Relaxed structures: P6/mmm YSi2(10-10) on P4/mmm MnGa(001)

1 cell of YSi2(10-10) on 2 of MnGa(001), with [1-210] along [110]; the film is strained by −1.6% and −3.8% in the plane and +4.0% along its normal. The learned potential PET-MAD placed the film on the substrate, for up to three pairs of terminations. DFT then relaxed up to 6 Å on each side of the interface, with the rest of the substrate held and the rest of the film rigid, and the same atoms of each slab alone.

The interface (8 Ga, 8 Mn, 8 Si and 4 Y atoms), relaxed in r2SCAN+rVV10:
28
Lattice="2.7659 2.7659 0 -2.7659 2.7659 0 0 0 40.96" pbc="T T F"
Ga -1.383 1.383 6.772
Ga 1.383 1.383 6.772
Mn 0 0 8.593
Mn 0 2.766 8.593
Ga -1.383 1.383 10.414
Ga 1.383 1.383 10.414
Mn 0 0 12.235
Mn 0 2.766 12.235
Ga -1.383 1.383 14.055
Ga 1.383 1.383 14.055
Mn -2.765 2.766 15.882
Mn 0 2.766 15.892
Ga -1.382 1.383 17.717
Ga -1.382 4.149 17.695
Mn -2.765 2.766 19.507
Mn 0.001 2.766 19.493
Si -1.381 4.149 20.972
Y -1.381 1.383 22.249
Si -1.381 4.15 23.328
Si -2.762 2.764 24.637
Y 0.004 2.764 25.882
Si -2.763 2.764 27.08
Si -1.379 4.145 28.359
Y -1.38 1.38 29.473
Si -1.38 4.144 30.693
Si 0 5.531 31.972
Y 0.002 2.761 33.145
Si 0 5.522 34.263

The strained slab of P6/mmm YSi2(10-10) alone (8 Si and 4 Y atoms), relaxed in r2SCAN+rVV10:
12
Lattice="2.7659 2.7659 0 -2.7659 2.7659 0 0 0 26.88" pbc="T T F"
Si -1.381 4.147 6.819
Y -1.381 1.382 7.957
Si -1.381 4.149 9.101
Si -2.763 2.764 10.412
Y 0.003 2.764 11.641
Si -2.764 2.764 12.798
Si -1.38 4.146 14.078
Y -1.38 1.38 15.192
Si -1.381 4.145 16.412
Si 2.765 2.765 17.691
Y 0.002 2.761 18.863
Si -0.001 5.523 19.982
